Relaxed surfaces of Fe4Ni (Fmmm)

Miller indices refer to the conventional cell with roughly a = 2.9 Å, b = 4.0 Å, c = 19.9 Å. A slab's termination, or an adsorbate's site, needn't be the most stable one. Unless it was free, the lattice is the bulk crystal's, which may come from another functional.

A (001) slab (4 Fe and 1 Ni atoms, net moment 11.1 μB), relaxed in RPBE with the first atom held:
5
Lattice="2.4925 0 0 -0.7574 2.3747 0 0 0 22.2184" pbc="T T F"
Fe 0 0 11.086
Ni 0 0 7.116
Fe 0.868 1.187 9.046
Fe 0.868 1.187 13.123
Fe 0 0 15.128

A (001) slab with O added as an adsorbate (28 Fe, 7 Ni and 1 O atoms, net moment 76.8 μB), relaxed in RPBE with the first 21 atoms held:
36
Lattice="-4.0073 4.7494 0 -6.7203 -2.3747 0 0 0 22.2184" pbc="T T F"
Ni -7.478 0 5.866
Ni -4.985 0 5.866
Ni -2.493 0 5.866
Ni 0 0 5.866
Ni -8.235 2.375 5.866
Ni -5.742 2.375 5.866
Ni -3.25 2.375 5.866
Fe -5.853 -1.187 7.796
Fe -3.36 -1.187 7.796
Fe -9.103 1.187 7.796
Fe -6.61 1.187 7.796
Fe -4.118 1.187 7.796
Fe -1.625 1.187 7.796
Fe -4.875 3.562 7.796
Fe -7.478 0 9.836
Fe -4.985 0 9.836
Fe -2.493 0 9.836
Fe 0 0 9.836
Fe -8.235 2.375 9.836
Fe -5.742 2.375 9.836
Fe -3.25 2.375 9.836
Fe -5.853 -1.187 11.842
Fe -9.096 1.188 11.888
Fe -6.616 1.187 11.888
Fe -4.114 1.195 11.87
Fe -1.618 1.193 11.883
Fe -7.374 3.557 11.883
Fe -4.878 3.555 11.87
Fe -2.493 0 13.858
Fe -4.941 0.058 13.868
Fe -5.757 2.373 13.876
Fe -3.236 2.376 13.876
Fe -4.051 4.691 13.868
Fe -7.443 0.001 13.958
Fe -8.27 2.373 13.958
O -5.853 -1.187 14.921

A (001) slab (28 Fe and 7 Ni atoms, net moment 77.6 μB), relaxed in RPBE with the first 21 atoms held:
35
Lattice="-4.0073 4.7494 0 -6.7203 -2.3747 0 0 0 22.2184" pbc="T T F"
Ni -7.478 0 5.866
Ni -4.985 0 5.866
Ni -2.493 0 5.866
Ni 0 0 5.866
Ni -8.235 2.375 5.866
Ni -5.742 2.375 5.866
Ni -3.25 2.375 5.866
Fe -5.853 -1.187 7.796
Fe -3.36 -1.187 7.796
Fe -9.103 1.187 7.796
Fe -6.61 1.187 7.796
Fe -4.118 1.187 7.796
Fe -1.625 1.187 7.796
Fe -4.875 3.562 7.796
Fe -7.478 0 9.836
Fe -4.985 0 9.836
Fe -2.493 0 9.836
Fe 0 0 9.836
Fe -8.235 2.375 9.836
Fe -5.742 2.375 9.836
Fe -3.25 2.375 9.836
Fe -5.851 -1.188 11.876
Fe -9.101 1.187 11.876
Fe -6.609 1.186 11.876
Fe -4.116 1.186 11.876
Fe -1.624 1.186 11.876
Fe -7.366 3.561 11.877
Fe -4.874 3.561 11.876
Fe -7.475 -0.003 13.88
Fe -4.981 -0.003 13.879
Fe -2.489 -0.001 13.878
Fe -10.724 2.373 13.878
Fe -8.232 2.372 13.877
Fe -5.74 2.372 13.878
Fe -3.247 2.372 13.88
